Relaxed structures from a DFT study of C on Si's site at the extrinsic stacking fault on (111) in SiC (F-43m)

They can include metastable forms and reference structures, such as a clean host or a free molecule. Learned potentials proposed many of the starting structures, and made any amorphous part.

A guest at one site (C121Si119), relaxed in r2SCAN:
240
Lattice="9.2414 -5.3355 0 0 10.671 0 0 0 25.1666" pbc="T T T"
C 4.621 -2.667 1.881
C 7.701 -2.667 1.881
C 0.001 0 1.88
C 3.082 0 1.881
C 6.162 0 1.881
C 1.541 2.668 1.881
C 4.622 2.668 1.881
C 7.702 2.667 1.881
C 0.001 5.335 1.881
C 3.081 5.336 1.881
C 6.161 5.336 1.881
C 1.541 8.003 1.881
Si 6.161 -3.557 2.51
Si 1.541 -0.889 2.509
Si 4.622 -0.889 2.511
Si 7.702 -0.889 2.511
Si 0.001 1.779 2.509
Si 3.082 1.779 2.51
Si 6.161 1.779 2.511
Si 1.541 4.447 2.511
Si 4.621 4.446 2.511
Si 7.702 4.446 2.509
Si 0.001 7.114 2.51
Si 3.081 7.114 2.511
C 6.161 -3.557 4.399
C 1.541 -0.889 4.398
C 4.622 -0.89 4.401
C 7.702 -0.888 4.401
C 0.001 1.779 4.398
C 3.082 1.779 4.399
C 6.161 1.778 4.401
C 1.541 4.447 4.401
C 4.621 4.446 4.401
C 7.701 4.446 4.398
C 0.001 7.113 4.399
C 3.082 7.114 4.401
Si 7.701 -4.446 5.026
Si 3.081 -1.778 5.029
Si 6.163 -1.779 5.031
Si 1.542 0.89 5.026
Si 4.62 0.888 5.031
Si 7.701 0.891 5.031
Si 0.001 3.557 5.029
Si 3.08 3.557 5.031
Si 6.162 3.557 5.029
Si 1.541 6.226 5.031
Si 4.622 6.224 5.031
Si 0.001 8.892 5.026
C 7.701 -4.446 6.913
C 3.081 -1.778 6.919
C 6.164 -1.78 6.922
C 1.541 0.889 6.913
C 4.618 0.887 6.922
C 7.701 0.893 6.922
C 0 3.557 6.919
C 3.078 3.556 6.922
C 6.162 3.557 6.919
C 1.541 6.228 6.922
C 4.624 6.223 6.922
C 0 8.893 6.913
Si 4.622 -2.668 7.546
Si 0 0 7.532
Si 6.161 0 7.549
Si 4.62 2.667 7.546
Si 0 5.337 7.546
Si 3.081 5.336 7.549
Si 7.706 -2.672 7.551
Si 3.075 -0.002 7.551
Si 1.536 2.664 7.551
Si 7.703 2.674 7.551
Si 6.167 5.334 7.551
Si 1.539 8.01 7.551
C 4.62 -2.667 9.432
C 7.71 -2.678 9.446
C 0 0 9.406
C 3.067 -0.002 9.446
C 6.161 0 9.438
C 1.532 2.657 9.446
C 4.622 2.668 9.432
C 7.706 2.681 9.445
C 0 5.334 9.432
C 3.081 5.336 9.438
C 6.175 5.333 9.446
C 1.536 8.016 9.446
Si 6.16 -3.556 10.067
Si 1.505 -0.869 10.092
Si 4.612 -0.888 10.064
Si 7.704 -0.898 10.064
Si 0 1.737 10.092
Si 3.082 1.779 10.067
Si 6.167 1.785 10.063
Si 1.538 4.438 10.063
Si 4.63 4.448 10.064
Si 7.737 4.467 10.092
Si 0 7.112 10.067
Si 3.075 7.121 10.064
C 6.151 -3.551 11.956
C 4.589 -0.881 11.954
C 7.711 -0.921 11.954
C 1.369 -0.79 12.019
C 0 1.58 12.019
C 3.09 1.784 11.956
C 6.184 1.803 11.954
C 1.531 4.414 11.954
C 4.653 4.454 11.954
C 7.873 4.545 12.019
C 0 7.103 11.956
C 3.058 7.138 11.954
Si 4.611 -2.662 12.578
Si 7.713 -2.718 12.583
C 0 0 12.582
Si 3.032 0.015 12.583
Si 6.161 0 12.575
Si 1.529 2.618 12.583
Si 4.63 2.673 12.578
Si 7.739 2.703 12.583
Si 0 5.325 12.578
Si 3.081 5.335 12.575
Si 6.21 5.35 12.583
Si 1.503 8.038 12.583
C 0 0 14.257
C 4.619 -2.667 14.46
C 7.7 -2.668 14.46
C 3.082 0.001 14.46
C 6.161 0 14.458
C 1.542 2.668 14.46
C 4.623 2.669 14.46
C 7.702 2.666 14.46
C 0 5.333 14.46
C 3.081 5.335 14.458
C 6.161 5.337 14.46
C 1.54 8.002 14.46
Si 7.718 -4.456 15.042
Si 1.525 0.88 15.042
Si 0 8.911 15.042
Si 3.079 -1.778 15.089
Si 6.16 -1.78 15.089
Si 4.62 0.89 15.089
Si 7.703 0.889 15.089
Si 0 3.555 15.089
Si 3.082 3.556 15.089
Si 6.163 3.558 15.089
Si 1.539 6.225 15.089
Si 4.622 6.226 15.089
C 7.716 -4.454 16.951
C 3.082 -1.779 16.979
C 6.163 -1.78 16.981
C 1.527 0.881 16.951
C 4.62 0.889 16.981
C 7.702 0.891 16.981
C 0.001 3.559 16.979
C 3.08 3.556 16.981
C 6.16 3.556 16.979
C 1.54 6.226 16.981
C 4.623 6.224 16.981
C 0.001 8.909 16.951
Si 4.622 -2.668 17.606
Si 7.705 -2.673 17.595
Si 0.001 0 17.6
Si 3.075 0 17.595
Si 6.162 0 17.607
Si 1.538 2.663 17.595
Si 4.621 2.667 17.606
Si 7.705 2.673 17.595
Si 0.001 5.336 17.606
Si 3.081 5.336 17.607
Si 6.168 5.335 17.595
Si 1.538 8.009 17.595
C 4.621 -2.667 19.494
C 7.702 -2.672 19.487
C 0.001 0 19.489
C 3.078 0.002 19.487
C 6.162 0 19.494
C 1.541 2.664 19.487
C 4.622 2.668 19.494
C 7.705 2.67 19.487
C 0.001 5.335 19.494
C 3.081 5.336 19.494
C 6.165 5.337 19.487
C 1.538 8.005 19.487
Si 6.162 -3.557 20.12
Si 1.54 -0.889 20.119
Si 4.619 -0.888 20.119
Si 7.702 -0.892 20.119
Si 0.001 1.777 20.119
Si 3.081 1.778 20.12
Si 6.164 1.78 20.119
Si 1.541 4.444 20.119
Si 4.623 4.448 20.119
Si 7.703 4.447 20.119
Si 0.001 7.114 20.12
Si 3.079 7.115 20.119
C 6.162 -3.557 22.009
C 1.541 -0.889 22.009
C 4.62 -0.888 22.009
C 7.702 -0.891 22.009
C 0.001 1.778 22.009
C 3.081 1.779 22.009
C 6.163 1.779 22.009
C 1.541 4.445 22.009
C 4.623 4.447 22.009
C 7.702 4.447 22.009
C 0.001 7.114 22.009
C 3.08 7.115 22.009
Si 7.702 -4.446 22.639
Si 3.081 -1.778 22.639
Si 6.161 -1.778 22.638
Si 1.541 0.889 22.639
Si 4.622 0.89 22.638
Si 7.702 0.889 22.638
Si 0.001 3.556 22.639
Si 3.082 3.557 22.638
Si 6.162 3.558 22.639
Si 1.541 6.224 22.638
Si 4.621 6.225 22.638
Si 0.001 8.893 22.639
C 7.702 -4.446 24.528
C 3.081 -1.778 24.528
C 6.161 -1.778 24.528
C 1.541 0.889 24.528
C 4.622 0.89 24.528
C 7.702 0.889 24.528
C 0.001 3.557 24.528
C 3.082 3.557 24.528
C 6.162 3.557 24.528
C 1.541 6.224 24.528
C 4.621 6.225 24.528
C 0.001 8.893 24.528
Si 4.621 -2.667 25.158
Si 7.702 -2.667 25.157
Si 0.001 0 25.157
Si 3.082 0 25.157
Si 6.162 0 25.158
Si 1.541 2.668 25.157
Si 4.622 2.668 25.158
Si 7.702 2.668 25.157
Si 0.001 5.335 25.158
Si 3.081 5.336 25.158
Si 6.161 5.336 25.157
Si 1.541 8.003 25.157

A guest at one site (C121Si119), relaxed in r2SCAN:
240
Lattice="9.2414 -5.3355 0 0 10.671 0 0 0 25.1666" pbc="T T T"
C 4.621 -2.668 1.878
C 7.701 -2.667 1.877
C 0.001 0 1.877
C 3.081 0 1.877
C 6.161 0 1.878
C 1.541 2.667 1.876
C 4.622 2.668 1.877
C 7.702 2.668 1.878
C 0.001 5.335 1.878
C 3.081 5.335 1.878
C 6.162 5.336 1.878
C 1.541 8.002 1.877
Si 6.161 -3.557 2.507
Si 1.541 -0.89 2.505
Si 4.621 -0.889 2.506
Si 7.701 -0.889 2.507
Si 0 1.779 2.505
Si 3.081 1.779 2.505
Si 6.162 1.779 2.507
Si 1.541 4.446 2.506
Si 4.622 4.446 2.507
Si 7.702 4.446 2.506
Si 0.001 7.113 2.507
Si 3.081 7.113 2.507
C 6.161 -3.557 4.397
C 1.541 -0.89 4.395
C 4.621 -0.889 4.396
C 7.701 -0.889 4.397
C 0 1.779 4.395
C 3.081 1.779 4.395
C 6.162 1.779 4.397
C 1.541 4.446 4.396
C 4.622 4.447 4.397
C 7.702 4.446 4.396
C 0.001 7.113 4.397
C 3.081 7.113 4.397
Si 7.702 -4.446 5.025
Si 3.081 -1.779 5.025
Si 6.161 -1.778 5.026
Si 1.541 0.889 5.023
Si 4.621 0.889 5.025
Si 7.702 0.889 5.028
Si 0 3.557 5.025
Si 3.081 3.557 5.025
Si 6.162 3.557 5.026
Si 1.541 6.224 5.026
Si 4.621 6.225 5.028
Si 0.001 8.892 5.025
C 7.702 -4.446 6.914
C 3.081 -1.779 6.914
C 6.161 -1.778 6.916
C 1.541 0.889 6.912
C 4.621 0.89 6.914
C 7.702 0.889 6.92
C 0 3.557 6.914
C 3.081 3.557 6.914
C 6.162 3.557 6.916
C 1.541 6.224 6.916
C 4.621 6.225 6.92
C 0.001 8.892 6.914
Si 4.62 -2.666 7.546
Si 7.701 -2.668 7.543
Si 0.001 0 7.541
Si 3.081 0 7.541
Si 6.159 0 7.546
Si 1.541 2.667 7.541
Si 4.622 2.668 7.543
Si 7.703 2.67 7.546
Si 0.002 5.334 7.546
Si 3.08 5.334 7.546
Si 6.164 5.335 7.546
Si 1.541 8.003 7.543
C 4.619 -2.664 9.437
C 7.701 -2.667 9.431
C 0.003 0.001 9.429
C 3.078 0.001 9.429
C 6.157 0 9.437
C 1.541 2.665 9.429
C 4.622 2.668 9.431
C 7.704 2.672 9.437
C 0.002 5.331 9.437
C 3.079 5.331 9.437
C 6.166 5.336 9.437
C 1.541 8.002 9.431
Si 6.16 -3.554 10.065
Si 1.541 -0.888 10.062
Si 4.611 -0.883 10.075
Si 7.699 -0.889 10.065
Si 0.001 1.778 10.062
Si 3.08 1.778 10.062
Si 6.163 1.781 10.065
Si 1.541 4.434 10.075
Si 4.624 4.446 10.065
Si 7.712 4.452 10.075
Si 0.002 7.111 10.065
Si 3.079 7.111 10.065
C 6.156 -3.551 11.958
C 9.24 -3.556 11.953
C 4.599 -0.877 11.982
C 7.694 -0.888 11.958
C 3.083 1.78 11.953
C 6.166 1.784 11.958
C 1.541 4.421 11.982
C 4.628 4.448 11.958
C 7.723 4.459 11.982
C 0.003 7.107 11.958
C 3.078 7.107 11.958
C 1.541 9.78 11.953
Si 4.612 -2.663 12.584
Si 7.698 -2.666 12.579
Si 0.036 0.02 12.612
Si 3.045 0.02 12.612
Si 6.152 0.006 12.584
Si 1.541 2.627 12.612
Si 4.624 2.67 12.579
Si 7.711 2.673 12.584
Si 0 5.325 12.584
Si 3.081 5.325 12.584
Si 6.17 5.341 12.584
Si 1.541 8 12.579
C 7.692 -2.662 14.462
C 4.597 -2.646 14.467
C 6.13 0.01 14.467
C 0.168 0.097 14.53
C 2.913 0.097 14.53
C 1.541 2.474 14.53
C 4.631 2.674 14.462
C 7.726 2.69 14.467
C 0.007 5.303 14.467
C 3.074 5.303 14.467
C 6.193 5.346 14.467
C 1.541 7.992 14.462
Si 7.75 -4.427 15.103
Si 6.15 -1.772 15.097
Si 3.04 -1.746 15.103
C 1.54 0.889 15.087
Si 4.573 0.909 15.103
Si 7.701 0.889 15.098
Si 0.008 3.506 15.103
Si 3.073 3.505 15.103
Si 6.172 3.563 15.097
Si 1.541 6.212 15.097
Si 4.621 6.225 15.098
Si 0.041 8.925 15.103
C 1.541 0.889 16.783
C 7.7 -4.44 16.986
C 6.158 -1.777 16.987
C 9.236 -1.78 16.986
C 4.623 0.895 16.986
C 7.702 0.889 16.985
C 3.087 3.555 16.986
C 6.164 3.559 16.987
C 1.541 6.221 16.987
C 4.621 6.225 16.985
C 0.005 8.888 16.986
C 3.076 8.888 16.986
Si 4.618 -2.667 17.608
Si 7.698 -2.666 17.614
Si 0.016 0.009 17.556
Si 3.066 0.009 17.556
Si 6.159 0.002 17.608
Si 1.541 2.65 17.556
Si 4.624 2.67 17.614
Si 7.705 2.668 17.608
Si -0.001 5.333 17.608
Si 3.082 5.333 17.608
Si 6.163 5.338 17.608
Si 1.541 8 17.614
C 7.699 -2.666 19.497
C 0.015 0.008 19.461
C 3.066 0.008 19.461
C 6.16 0.002 19.494
C 1.541 2.651 19.461
C 4.623 2.669 19.497
C 7.705 2.668 19.494
C -0.001 5.333 19.494
C 3.082 5.333 19.494
C 6.163 5.338 19.494
C 1.541 8.001 19.497
C 4.618 8.004 19.494
Si 6.16 -3.555 20.123
Si 1.541 -0.887 20.109
Si 4.613 -0.884 20.107
Si 7.699 -0.889 20.123
Si 0.003 1.777 20.109
Si 3.079 1.777 20.109
Si 6.163 1.78 20.123
Si 1.541 4.436 20.107
Si 4.624 4.447 20.123
Si 7.71 4.451 20.107
Si 0.001 7.112 20.123
Si 3.08 7.112 20.123
C 6.16 -3.556 22.011
C 1.541 -0.888 22.002
C 4.616 -0.886 22
C 7.7 -0.889 22.011
C 0.002 1.778 22.002
C 3.08 1.778 22.002
C 6.163 1.779 22.011
C 1.541 4.44 22
C 4.623 4.447 22.011
C 7.707 4.449 22
C 0.001 7.112 22.011
C 3.081 7.112 22.011
Si 7.703 -4.445 22.634
Si 3.079 -1.778 22.634
Si 6.158 -1.776 22.634
Si 1.541 0.889 22.633
Si 4.62 0.891 22.634
Si 7.702 0.889 22.639
Si 0 3.555 22.634
Si 3.081 3.555 22.634
Si 6.165 3.559 22.634
Si 1.541 6.22 22.634
Si 4.621 6.225 22.639
Si 0.002 8.893 22.634
C 7.702 -4.446 24.524
C 3.08 -1.778 24.524
C 6.159 -1.777 24.524
C 1.541 0.889 24.523
C 4.621 0.89 24.524
C 7.702 0.889 24.528
C 0 3.556 24.524
C 3.081 3.556 24.524
C 6.164 3.558 24.524
C 1.541 6.222 24.524
C 4.621 6.225 24.528
C 0.001 8.893 24.524
Si 4.62 -2.667 25.155
Si 7.701 -2.667 25.153
Si 0.001 0 25.153
Si 3.081 0 25.153
Si 6.161 0.001 25.155
Si 1.541 2.667 25.153
Si 4.622 2.668 25.153
Si 7.703 2.668 25.155
Si 0 5.334 25.155
Si 3.081 5.334 25.155
Si 6.162 5.336 25.155
Si 1.541 8.002 25.153

A guest at one site (C121Si119), relaxed in r2SCAN:
240
Lattice="9.2414 -5.3355 0 0 10.671 0 0 0 25.1666" pbc="T T T"
C 4.621 -2.668 1.884
C 7.702 -2.669 1.884
C 3.081 -0.001 1.885
C 6.163 -0.002 1.887
C 1.54 2.667 1.885
C 4.621 2.667 1.885
C 7.701 2.667 1.884
C 0.001 5.335 1.884
C 3.081 5.337 1.887
C 6.161 5.335 1.884
C 9.24 5.334 1.887
C 1.54 8.003 1.884
Si 6.161 -3.558 2.512
Si 4.621 -0.89 2.514
Si 7.704 -0.892 2.516
Si 0 1.778 2.514
Si 3.081 1.778 2.513
Si 6.161 1.778 2.514
Si 1.54 4.446 2.514
Si 4.621 4.446 2.514
Si 7.698 4.444 2.516
Si 0 7.113 2.512
Si 3.081 7.117 2.516
Si 1.54 9.781 2.514
C 6.161 -3.558 4.4
C 1.539 -0.889 4.404
C 4.623 -0.889 4.404
C 7.708 -0.894 4.409
C 0 1.776 4.404
C 3.081 1.778 4.401
C 6.162 1.776 4.404
C 1.542 4.447 4.404
C 4.62 4.447 4.404
C 7.694 4.442 4.409
C 0 7.113 4.4
C 3.081 7.122 4.409
Si 3.081 -1.767 5.042
Si 6.164 -1.78 5.031
Si 1.54 0.889 5.03
Si 4.621 0.889 5.03
Si 7.704 0.887 5.031
Si 0.01 3.551 5.042
Si 3.081 3.556 5.03
Si 6.151 3.551 5.042
Si 9.238 3.555 5.031
Si 1.541 6.228 5.031
Si 4.62 6.228 5.031
Si 7.699 6.222 5.031
C 3.081 -1.755 6.943
C 6.168 -1.781 6.918
C 1.539 0.888 6.915
C 4.623 0.888 6.915
C 7.706 0.884 6.918
C 0.021 3.544 6.943
C 6.14 3.544 6.943
C 3.081 3.559 6.915
C 9.235 3.555 6.918
C 1.542 6.231 6.918
C 4.619 6.231 6.918
C 7.696 6.219 6.918
Si 4.621 -2.658 7.547
Si 7.71 -2.674 7.547
Si 6.164 -0.002 7.541
Si 7.693 2.662 7.547
Si 0.009 5.33 7.547
Si 3.081 5.339 7.541
Si 6.152 5.33 7.547
Si 9.238 5.333 7.541
Si 1.54 8.013 7.547
Si 3.081 0.04 7.575
Si 1.575 2.647 7.575
Si 4.586 2.647 7.575
C 7.733 -2.678 9.431
C 4.614 -2.636 9.431
C 6.171 -0.006 9.425
C 7.67 2.657 9.431
C 0.024 5.313 9.431
C 3.081 5.347 9.425
C 6.137 5.313 9.431
C 9.231 5.329 9.425
C 1.547 8.035 9.431
C 3.081 0.194 9.493
C 1.708 2.57 9.493
C 4.453 2.57 9.493
Si 6.161 -3.557 10.061
Si 7.712 -0.896 10.06
Si 1.548 -0.838 10.066
Si 4.613 -0.838 10.066
Si 0.049 1.759 10.066
C 3.08 1.778 10.05
Si 6.112 1.759 10.066
Si 1.581 4.413 10.066
Si 4.58 4.413 10.066
Si 7.69 4.439 10.06
Si 0 7.114 10.061
Si 3.081 7.126 10.06
C 3.08 1.778 11.746
C 6.161 -3.558 11.948
C 9.24 -3.563 11.949
C 4.627 -0.888 11.949
C 7.704 -0.891 11.949
C 6.162 1.772 11.949
C 1.545 4.45 11.949
C 4.616 4.45 11.949
C 7.698 4.444 11.949
C 0 7.114 11.948
C 3.08 7.117 11.949
C 1.534 9.783 11.949
Si 3.08 0.017 12.519
Si 1.555 2.658 12.519
Si 4.605 2.658 12.519
Si 4.622 -2.665 12.57
Si 7.703 -2.671 12.57
Si 6.164 -0.002 12.576
Si 7.699 2.665 12.57
Si 0.003 5.334 12.57
Si 3.08 5.338 12.576
Si 6.158 5.334 12.57
Si 9.238 5.333 12.576
Si 1.539 8.006 12.57
C 3.08 0.016 14.423
C 1.555 2.659 14.423
C 4.606 2.659 14.423
C 4.622 -2.666 14.456
C 7.703 -2.671 14.456
C 6.163 -0.002 14.459
C 7.699 2.665 14.456
C 0.003 5.335 14.456
C 3.08 5.337 14.459
C 6.158 5.335 14.456
C 9.239 5.334 14.459
C 1.539 8.005 14.456
Si 3.08 -1.769 15.074
Si 6.163 -1.779 15.09
Si 1.543 0.89 15.076
Si 4.618 0.89 15.076
Si 7.702 0.887 15.09
Si 0.008 3.552 15.074
Si 3.08 3.554 15.076
Si 6.152 3.552 15.074
Si 9.239 3.556 15.09
Si 1.541 6.226 15.09
Si 4.62 6.226 15.09
Si 7.7 6.222 15.09
C 3.08 -1.773 16.972
C 6.162 -1.779 16.982
C 1.541 0.889 16.974
C 4.62 0.889 16.974
C 7.702 0.887 16.982
C 0.005 3.553 16.972
C 3.08 3.555 16.974
C 6.156 3.553 16.972
C 9.24 3.556 16.982
C 1.541 6.226 16.982
C 4.62 6.226 16.982
C 7.7 6.223 16.982
Si 4.62 -2.666 17.605
Si 7.703 -2.669 17.605
Si 0.001 0 17.606
Si 3.08 0.002 17.604
Si 6.16 0 17.606
Si 1.542 2.666 17.604
Si 4.619 2.666 17.604
Si 7.699 2.666 17.605
Si 0.002 5.333 17.605
Si 3.08 5.334 17.606
Si 6.159 5.333 17.605
Si 1.541 8.005 17.605
C 4.62 -2.668 19.494
C 7.702 -2.668 19.494
C 0.001 0 19.495
C 3.08 0 19.494
C 6.16 0 19.495
C 1.541 2.667 19.494
C 4.62 2.667 19.494
C 7.7 2.667 19.494
C 0 5.334 19.494
C 3.08 5.334 19.495
C 6.161 5.334 19.494
C 1.541 8.003 19.494
Si 6.161 -3.558 20.122
Si 1.541 -0.89 20.124
Si 4.62 -0.89 20.124
Si 7.701 -0.89 20.124
Si 0.001 1.778 20.124
Si 3.08 1.778 20.124
Si 6.16 1.778 20.124
Si 1.54 4.445 20.124
Si 4.62 4.445 20.124
Si 7.701 4.446 20.124
Si 0 7.113 20.122
Si 3.08 7.113 20.124
C 6.161 -3.558 22.013
C 1.54 -0.89 22.014
C 4.621 -0.89 22.014
C 7.701 -0.89 22.014
C 0 1.778 22.014
C 3.08 1.778 22.015
C 6.161 1.778 22.014
C 1.54 4.445 22.014
C 4.621 4.445 22.014
C 7.701 4.446 22.014
C 0 7.113 22.013
C 3.08 7.113 22.014
Si 7.701 -4.447 22.642
Si 3.08 -1.779 22.643
Si 6.161 -1.779 22.642
Si 1.54 0.888 22.643
Si 4.621 0.888 22.643
Si 7.701 0.888 22.642
Si 0 3.556 22.643
Si 3.08 3.556 22.643
Si 6.161 3.556 22.643
Si 1.54 6.224 22.642
Si 4.621 6.224 22.642
Si 0 8.892 22.642
C 7.701 -4.447 24.533
C 3.081 -1.779 24.532
C 6.161 -1.779 24.533
C 1.54 0.888 24.534
C 4.621 0.888 24.534
C 7.701 0.888 24.533
C 0 3.556 24.532
C 3.081 3.557 24.534
C 6.161 3.556 24.532
C 1.54 6.224 24.533
C 4.621 6.224 24.533
C 0 8.892 24.533
Si 4.621 -2.668 25.161
Si 7.701 -2.668 25.161
Si 3.081 -0.001 25.162
Si 6.162 -0.001 25.163
Si 1.54 2.667 25.162
Si 4.621 2.667 25.162
Si 7.701 2.667 25.161
Si 0 5.335 25.161
Si 3.081 5.336 25.163
Si 6.161 5.335 25.161
Si 1.54 8.003 25.161
Si -0.001 10.67 25.163

A guest at one site (C121Si119), relaxed in r2SCAN:
240
Lattice="9.2414 -5.3355 0 0 10.671 0 0 0 25.1666" pbc="T T T"
C 4.618 -2.667 1.873
C 7.701 -2.669 1.873
C 0 0 1.873
C 3.08 0 1.873
C 6.161 0 1.876
C 1.54 2.667 1.873
C 4.623 2.669 1.873
C 7.701 2.668 1.873
C 0 5.333 1.873
C 3.08 5.335 1.876
C 6.161 5.336 1.873
C 1.539 8.003 1.873
Si 6.16 -3.557 2.501
Si 1.54 -0.889 2.502
Si 4.62 -0.889 2.503
Si 7.701 -0.89 2.503
Si 0 1.778 2.502
Si 3.081 1.779 2.501
Si 6.162 1.779 2.503
Si 1.54 4.445 2.503
Si 4.621 4.447 2.503
Si 7.701 4.446 2.502
Si 0 7.113 2.501
Si 3.079 7.114 2.503
C 6.16 -3.557 4.392
C 1.54 -0.889 4.392
C 4.62 -0.889 4.393
C 7.701 -0.89 4.393
C 0 1.778 4.392
C 3.081 1.779 4.392
C 6.161 1.779 4.393
C 1.54 4.445 4.393
C 4.621 4.446 4.393
C 7.701 4.446 4.392
C 0 7.113 4.392
C 3.08 7.114 4.393
Si 7.701 -4.446 5.021
Si 3.08 -1.779 5.022
Si 6.16 -1.779 5.022
Si 1.54 0.889 5.021
Si 4.621 0.889 5.022
Si 7.701 0.888 5.022
Si 0 3.557 5.022
Si 3.081 3.557 5.022
Si 6.161 3.557 5.022
Si 1.54 6.224 5.022
Si 4.62 6.225 5.022
Si 0 8.892 5.021
C 7.701 -4.446 6.91
C 3.08 -1.779 6.912
C 6.16 -1.779 6.912
C 1.54 0.889 6.91
C 4.621 0.889 6.912
C 7.701 0.888 6.912
C 0 3.557 6.912
C 3.081 3.557 6.912
C 6.161 3.557 6.912
C 1.54 6.224 6.912
C 4.62 6.225 6.912
C 0 8.892 6.91
Si 4.62 -2.668 7.541
Si 7.701 -2.668 7.54
Si 0 0 7.538
Si 3.081 0 7.54
Si 6.161 0 7.541
Si 1.541 2.668 7.54
Si 4.621 2.668 7.541
Si 7.701 2.667 7.54
Si 0 5.335 7.541
Si 3.08 5.335 7.541
Si 6.16 5.336 7.54
Si 1.54 8.003 7.54
C 4.62 -2.668 9.432
C 7.7 -2.668 9.428
C 0 0 9.427
C 3.081 0 9.428
C 6.161 0 9.432
C 1.541 2.667 9.428
C 4.621 2.668 9.432
C 7.701 2.667 9.428
C 0 5.334 9.432
C 3.08 5.335 9.432
C 6.161 5.336 9.428
C 1.54 8.003 9.428
Si 6.161 -3.557 10.063
Si 1.541 -0.89 10.06
Si 4.619 -0.888 10.065
Si 7.701 -0.891 10.065
Si 0 1.779 10.06
Si 3.08 1.778 10.063
Si 6.162 1.779 10.065
Si 1.541 4.444 10.065
Si 4.622 4.447 10.065
Si 7.7 4.446 10.06
Si 0 7.114 10.063
Si 3.079 7.114 10.065
C 6.161 -3.557 11.959
C 1.54 -0.89 11.953
C 4.618 -0.887 11.962
C 7.7 -0.893 11.962
C 0 1.778 11.953
C 3.08 1.778 11.959
C 6.164 1.78 11.962
C 1.541 4.442 11.962
C 4.624 4.448 11.962
C 7.701 4.446 11.953
C 0 7.114 11.959
C 3.077 7.115 11.962
Si 4.62 -2.667 12.584
Si 7.702 -2.674 12.589
Si 0 0 12.569
Si 3.074 0.002 12.589
Si 6.161 0 12.587
Si 1.539 2.661 12.589
Si 4.622 2.668 12.584
Si 7.706 2.672 12.589
Si 0 5.334 12.584
Si 3.08 5.335 12.587
Si 6.167 5.337 12.589
Si 1.535 8.007 12.589
C 0 0 14.443
C 4.622 -2.669 14.469
C 7.706 -2.681 14.483
C 3.067 0.002 14.483
C 6.161 0 14.475
C 1.535 2.655 14.483
C 4.62 2.667 14.469
C 7.71 2.678 14.483
C 0 5.336 14.469
C 3.08 5.335 14.475
C 6.174 5.338 14.483
C 1.531 8.014 14.483
Si 7.737 -4.467 15.129
Si 3.082 -1.779 15.105
Si 6.166 -1.785 15.101
Si 1.504 0.868 15.129
Si 4.612 0.888 15.101
Si 7.704 0.897 15.101
Si 0 3.558 15.105
Si 3.075 3.55 15.101
Si 6.16 3.556 15.105
Si 1.537 6.233 15.101
Si 4.629 6.223 15.101
Si 0 8.934 15.129
C 3.09 -1.784 16.994
C 6.184 -1.803 16.991
C 4.588 0.881 16.991
C 7.711 0.921 16.991
C 3.058 3.533 16.991
C 0 3.568 16.994
C 6.151 3.551 16.994
C 4.653 6.217 16.991
C 1.531 6.257 16.991
C 7.873 -4.545 17.056
C 1.369 0.79 17.056
C 0 9.09 17.056
Si 4.63 -2.673 17.617
Si 7.738 -2.703 17.621
C 0 0 17.619
Si 3.032 -0.015 17.621
Si 6.161 0 17.613
Si 1.503 2.633 17.621
Si 4.611 2.662 17.617
Si 7.713 2.717 17.621
Si 0 5.346 17.617
Si 3.08 5.335 17.613
Si 6.21 5.321 17.621
Si 1.528 8.053 17.621
C 0 0 19.293
C 4.623 -2.669 19.5
C 7.701 -2.667 19.499
C 3.081 -0.001 19.499
C 6.161 0 19.496
C 1.54 2.668 19.499
C 4.619 2.667 19.5
C 7.7 2.667 19.499
C 0 5.338 19.5
C 3.08 5.335 19.496
C 6.16 5.335 19.499
C 1.541 8.003 19.499
Si 6.162 -3.558 20.125
Si 1.524 -0.88 20.075
Si 4.62 -0.89 20.122
Si 7.701 -0.89 20.123
Si 0 1.76 20.075
Si 3.079 1.778 20.125
Si 6.161 1.779 20.122
Si 1.54 4.446 20.123
Si 4.621 4.446 20.123
Si 7.717 4.455 20.075
Si 0 7.116 20.125
Si 3.08 7.114 20.122
C 6.16 -3.557 22.011
C 1.525 -0.881 21.978
C 4.619 -0.888 22.009
C 7.7 -0.891 22.009
C 0 1.761 21.978
C 3.081 1.779 22.011
C 6.163 1.778 22.009
C 1.541 4.444 22.009
C 4.622 4.448 22.009
C 7.716 4.455 21.978
C 0 7.114 22.011
C 3.078 7.114 22.009
Si 7.703 -4.448 22.626
Si 3.072 -1.774 22.622
Si 6.159 -1.779 22.637
Si 1.538 0.888 22.626
Si 4.621 0.891 22.637
Si 7.702 0.888 22.637
Si 0 3.548 22.622
Si 3.082 3.557 22.637
Si 6.169 3.562 22.622
Si 1.539 6.223 22.637
Si 4.62 6.226 22.637
Si 0 8.895 22.626
C 7.702 -4.447 24.518
C 3.075 -1.775 24.515
C 6.16 -1.778 24.525
C 1.539 0.888 24.518
C 4.621 0.89 24.525
C 7.701 0.888 24.525
C 0 3.55 24.515
C 3.081 3.557 24.525
C 6.166 3.56 24.515
C 1.54 6.223 24.525
C 4.62 6.225 24.525
C 0 8.894 24.518
Si 4.617 -2.666 25.149
Si 7.701 -2.67 25.149
Si 0 0 25.149
Si 3.079 0.001 25.149
Si 1.54 2.666 25.149
Si 4.624 2.67 25.149
Si 7.703 2.668 25.149
Si 0 5.331 25.149
Si 6.162 5.337 25.149
Si 1.538 8.004 25.149
Si 6.161 0 25.154
Si 3.08 5.335 25.154
